Relaxed structures: C2/m GaTe(20-1) on F-43m AlSb(100)

3 cells of GaTe(20-1) on 8 of AlSb(100), with [010] along [001]; the film is strained by +4.1% and +1.0% in the plane and −2.8% along its normal. The learned potential PET-MAD placed the film on the substrate, for up to three pairs of terminations. DFT then relaxed up to 6 Å on each side of the interface, with the rest of the substrate held and the rest of the film rigid, and the same atoms of each slab alone.

The interface (64 Al, 54 Ga, 64 Sb and 54 Te atoms), relaxed in r2SCAN+rVV10:
236
Lattice="-8.7189 -8.7189 0 4.3594 -13.0783 0 0 0 61.44" pbc="T T F"
Sb -2.275 -17.434 6.723
Sb -6.635 -13.075 6.723
Sb 2.084 -13.075 6.723
Sb -2.275 -8.716 6.723
Al -2.167 -18.983 8.737
Al -2.163 -15.88 8.731
Al -6.527 -14.624 8.737
Al 2.192 -14.624 8.737
Al -6.522 -11.521 8.731
Al 2.197 -11.521 8.731
Al -2.167 -10.265 8.737
Al -2.163 -7.162 8.731
Sb -4.346 -19.616 10.132
Sb 0.013 -15.257 10.132
Sb -4.342 -15.242 10.126
Sb -4.346 -10.898 10.132
Sb 0.017 -10.882 10.126
Sb -4.342 -6.523 10.126
Sb 0.013 -6.538 10.132
Sb 0.017 -2.163 10.126
Al -4.381 -17.428 11.677
Al -4.339 -13.072 11.689
Al -0.022 -13.069 11.677
Al -8.699 -8.712 11.689
Al -4.381 -8.709 11.677
Al 0.02 -8.712 11.689
Al -4.339 -4.353 11.689
Al -0.022 -4.35 11.677
Sb -2.18 -17.438 13.217
Sb -6.539 -13.078 13.217
Sb -2.18 -13.078 13.217
Sb 2.18 -13.078 13.217
Sb -6.539 -8.719 13.217
Sb -2.18 -8.719 13.217
Sb 2.18 -8.719 13.217
Sb -2.18 -4.359 13.217
Al -2.18 -15.258 14.758
Al -6.539 -10.899 14.758
Al -2.18 -10.899 14.758
Al 2.18 -10.899 14.758
Al -6.539 -6.539 14.758
Al -2.18 -6.539 14.758
Al 2.18 -6.539 14.758
Al -2.18 -2.18 14.758
Sb -4.359 -19.617 16.299
Sb -4.359 -15.258 16.299
Sb 0 -15.258 16.299
Sb -4.359 -10.899 16.299
Sb 0 -10.899 16.299
Sb -4.359 -6.539 16.299
Sb 0 -6.539 16.299
Sb 0 -2.18 16.299
Al -4.359 -17.438 17.841
Al -4.359 -13.078 17.841
Al 0 -13.078 17.841
Al -4.359 -8.719 17.841
Al 0 -8.719 17.841
Al -4.359 -4.359 17.841
Al 0 -4.359 17.841
Al 0 0 17.841
Sb -2.18 -17.438 19.382
Sb -6.539 -13.078 19.382
Sb -2.18 -13.078 19.382
Sb 2.18 -13.078 19.382
Sb -6.539 -8.719 19.382
Sb -2.18 -8.719 19.382
Sb 2.18 -8.719 19.382
Sb -2.18 -4.359 19.382
Al -2.18 -15.258 20.923
Al -6.539 -10.899 20.923
Al -2.18 -10.899 20.923
Al 2.18 -10.899 20.923
Al -6.539 -6.539 20.923
Al -2.18 -6.539 20.923
Al 2.18 -6.539 20.923
Al -2.18 -2.18 20.923
Sb -4.359 -19.617 22.465
Sb -4.359 -15.258 22.465
Sb 0 -15.258 22.465
Sb -4.359 -10.899 22.465
Sb 0 -10.899 22.465
Sb -4.359 -6.539 22.465
Sb 0 -6.539 22.465
Sb 0 -2.18 22.465
Al -4.359 -17.438 24.006
Al -4.359 -13.078 24.006
Al 0 -13.078 24.006
Al -4.359 -8.719 24.006
Al 0 -8.719 24.006
Al -4.359 -4.359 24.006
Al 0 -4.359 24.006
Al 0 0 24.006
Sb -2.18 -17.438 25.547
Sb -6.539 -13.078 25.547
Sb -2.18 -13.078 25.547
Sb 2.18 -13.078 25.547
Sb -6.539 -8.719 25.547
Sb -2.18 -8.719 25.547
Sb 2.18 -8.719 25.547
Sb -2.18 -4.359 25.547
Al -2.172 -15.279 27.101
Al -6.529 -15.239 27.069
Al 2.181 -15.239 27.089
Al -6.547 -10.921 27.078
Al -2.204 -10.881 27.087
Al 2.158 -10.912 27.094
Al -2.156 -6.556 27.095
Al -6.522 -6.527 27.088
Sb -4.359 -19.612 28.622
Sb -4.377 -15.244 28.649
Sb 0.015 -15.256 28.67
Sb -4.387 -10.904 28.657
Sb -0.037 -10.891 28.653
Sb -4.335 -6.539 28.651
Sb 0.043 -6.526 28.653
Sb 0.008 -2.184 28.654
Al -4.992 -17.444 30.029
Al -8.082 -8.699 30.028
Al -3.723 -13.076 30.076
Al -0.649 -13.07 30.065
Al -5.005 -8.71 30.053
Al 0.649 -8.717 30.053
Al -3.715 -4.368 30.075
Al -0.637 -4.36 30.07
Sb 2.2 -9.157 32.008
Sb -6.555 -8.352 32.022
Sb -2.186 -13.194 32.082
Sb -2.166 -4.502 32.083
Te -2.754 -18.23 34.772
Te 0.162 -15.323 34.781
Te 3.072 -12.427 34.776
Te -3.961 -14.108 35.546
Te -1.051 -11.201 35.541
Te -2.996 -6.379 35.531
Te -0.076 -3.46 35.525
Te -5.879 -9.285 35.556
Te 1.851 -8.291 35.575
Ga -3.395 -20.488 36.086
Ga -0.497 -17.58 36.083
Ga 2.415 -14.678 36.088
Ga -4.296 -16.669 36.313
Ga -1.396 -13.764 36.311
Ga 1.508 -10.864 36.309
Ga -1.061 -5.391 37.13
Ga -6.872 -11.217 37.154
Ga -3.956 -8.299 37.165
Ga -5.141 -12.931 37.704
Ga -2.233 -10.025 37.703
Ga 0.657 -7.105 37.719
Ga -3.355 -20.527 38.505
Ga -0.45 -17.62 38.502
Ga 2.456 -14.714 38.504
Ga -4.242 -16.73 38.733
Ga -1.336 -13.822 38.731
Ga 1.572 -10.918 38.73
Te -6.106 -14.873 39.305
Te -3.2 -11.966 39.305
Te -8.073 -10 39.275
Te -0.294 -9.06 39.305
Te -5.168 -7.088 39.282
Te -2.257 -4.189 39.263
Te -4.897 -18.98 40.042
Te -1.991 -16.074 40.042
Te 0.916 -13.168 40.042
Te -5.222 -9.951 42.089
Te -2.316 -7.044 42.089
Te 0.591 -4.138 42.089
Te -4.008 -14.056 42.827
Te -1.102 -11.15 42.827
Te 1.805 -8.243 42.827
Te -2.047 -18.93 42.904
Te 0.859 -16.023 42.904
Te 3.766 -13.117 42.904
Ga -5.876 -12.193 43.393
Ga -2.97 -9.287 43.393
Ga -0.064 -6.38 43.393
Ga -6.755 -8.413 43.658
Ga -3.849 -5.507 43.658
Ga -0.943 -2.6 43.658
Ga -4.959 -16.006 44.427
Ga -2.053 -13.1 44.427
Ga 0.853 -10.193 44.427
Ga -3.256 -17.734 45.034
Ga -0.35 -14.828 45.034
Ga 2.557 -11.922 45.034
Ga -5.828 -12.245 45.809
Ga -2.922 -9.339 45.809
Ga -0.016 -6.432 45.809
Ga -6.705 -8.463 46.073
Ga -3.799 -5.556 46.073
Ga -0.892 -2.65 46.073
Te -4.212 -19.673 46.639
Te -1.306 -16.767 46.639
Te -6.176 -14.809 46.555
Te 1.6 -13.861 46.639
Te -3.269 -11.903 46.555
Te -0.363 -8.996 46.555
Te -7.362 -10.702 47.377
Te -4.456 -7.796 47.377
Te -1.55 -4.89 47.377
Te -3.328 -14.751 49.423
Te -0.421 -11.845 49.423
Te 2.485 -8.938 49.423
Te -2.114 -18.857 50.161
Te 0.792 -15.95 50.161
Te 3.699 -13.044 50.161
Te -4.512 -10.652 50.238
Te -1.606 -7.745 50.238
Te 1.3 -4.839 50.238
Ga -3.983 -17.001 50.745
Ga -1.077 -14.095 50.745
Ga 1.83 -11.188 50.745
Ga -4.858 -13.211 50.98
Ga -1.952 -10.305 50.98
Ga 0.955 -7.399 50.98
Ga -7.419 -7.742 51.764
Ga -4.513 -4.836 51.764
Ga -1.607 -1.93 51.764
Ga -5.714 -9.453 52.371
Ga -2.807 -6.547 52.371
Ga 0.099 -3.64 52.371
Ga -3.902 -17.08 53.156
Ga -0.995 -14.173 53.156
Ga 1.911 -11.267 53.156
Ga -4.803 -13.271 53.388
Ga -1.897 -10.364 53.388
Ga 1.01 -7.458 53.388
Te -4.254 -19.634 53.924
Te -1.347 -16.727 53.924
Te 1.559 -13.821 53.924
Te -6.67 -11.403 53.97
Te -3.764 -8.497 53.97
Te -0.857 -5.591 53.97
Te -5.457 -15.522 54.692
Te -2.551 -12.616 54.692
Te 0.355 -9.709 54.692

The strained slab of C2/m GaTe(20-1) alone (54 Ga and 54 Te atoms), relaxed in r2SCAN+rVV10:
108
Lattice="-8.7189 -8.7189 0 4.3594 -13.0783 0 0 0 33.6" pbc="T T F"
Te -2.736 -18.238 6.861
Te 0.171 -15.332 6.861
Te 3.076 -12.425 6.861
Te -3.945 -14.12 7.614
Te -1.039 -11.213 7.613
Te -5.888 -9.274 7.588
Te 1.867 -8.307 7.614
Te -2.981 -6.367 7.587
Te -0.075 -3.461 7.588
Ga -3.39 -20.491 8.162
Ga -0.483 -17.585 8.162
Ga 2.423 -14.679 8.162
Ga -4.296 -16.674 8.382
Ga -1.39 -13.768 8.381
Ga 1.516 -10.861 8.382
Ga -6.855 -11.212 9.192
Ga -3.949 -8.306 9.191
Ga -1.043 -5.4 9.191
Ga -5.132 -12.934 9.763
Ga -2.226 -10.027 9.763
Ga 0.68 -7.121 9.763
Ga -3.339 -20.539 10.575
Ga -0.433 -17.633 10.574
Ga 2.474 -14.726 10.574
Ga -4.226 -16.738 10.797
Ga -1.32 -13.832 10.797
Ga 1.586 -10.925 10.798
Te -8.051 -10.014 11.329
Te -5.145 -7.108 11.328
Te -2.239 -4.202 11.328
Te -6.09 -14.882 11.367
Te -3.184 -11.975 11.367
Te -0.278 -9.069 11.367
Te -4.881 -18.989 12.104
Te -1.975 -16.083 12.104
Te 0.932 -13.177 12.104
Te -5.206 -9.96 14.15
Te -2.299 -7.053 14.15
Te 0.607 -4.147 14.15
Te -3.992 -14.065 14.888
Te -1.086 -11.159 14.888
Te 1.821 -8.252 14.888
Te -2.031 -18.938 14.965
Te 0.875 -16.032 14.965
Te 3.782 -13.126 14.965
Ga -5.86 -12.202 15.454
Ga -2.954 -9.296 15.454
Ga -0.047 -6.389 15.454
Ga -6.739 -8.422 15.719
Ga -3.833 -5.516 15.719
Ga -0.927 -2.609 15.719
Ga -4.943 -16.015 16.489
Ga -2.037 -13.109 16.489
Ga 0.87 -10.202 16.489
Ga -3.24 -17.743 17.096
Ga -0.333 -14.837 17.096
Ga 2.573 -11.931 17.096
Ga -5.812 -12.254 17.871
Ga -2.906 -9.348 17.871
Ga 0 -6.441 17.871
Ga -6.689 -8.472 18.134
Ga -3.783 -5.565 18.134
Ga -0.876 -2.659 18.134
Te -6.16 -14.818 18.616
Te -3.253 -11.912 18.616
Te -0.347 -9.005 18.616
Te -4.196 -19.682 18.701
Te -1.29 -16.776 18.701
Te 1.617 -13.87 18.701
Te -7.346 -10.711 19.438
Te -4.44 -7.805 19.438
Te -1.534 -4.899 19.438
Te -3.312 -14.76 21.484
Te -0.405 -11.854 21.484
Te 2.501 -8.947 21.484
Te -2.098 -18.865 22.223
Te 0.809 -15.959 22.223
Te 3.715 -13.053 22.223
Te -4.496 -10.661 22.299
Te -1.59 -7.754 22.299
Te 1.316 -4.848 22.299
Ga -3.967 -17.01 22.806
Ga -1.061 -14.104 22.806
Ga 1.846 -11.197 22.806
Ga -4.842 -13.22 23.041
Ga -1.936 -10.314 23.041
Ga 0.971 -7.407 23.041
Ga -7.403 -7.751 23.825
Ga -4.497 -4.845 23.825
Ga -1.591 -1.939 23.825
Ga -5.697 -9.462 24.433
Ga -2.791 -6.556 24.433
Ga 0.115 -3.649 24.433
Ga -3.886 -17.088 25.217
Ga -0.979 -14.182 25.217
Ga 1.927 -11.276 25.217
Ga -4.787 -13.28 25.449
Ga -1.88 -10.373 25.449
Ga 1.026 -7.467 25.449
Te -4.238 -19.643 25.985
Te -1.331 -16.736 25.985
Te 1.575 -13.83 25.985
Te -6.654 -11.412 26.031
Te -3.748 -8.506 26.031
Te -0.841 -5.6 26.031
Te -5.441 -15.531 26.753
Te -2.535 -12.625 26.753
Te 0.371 -9.718 26.753
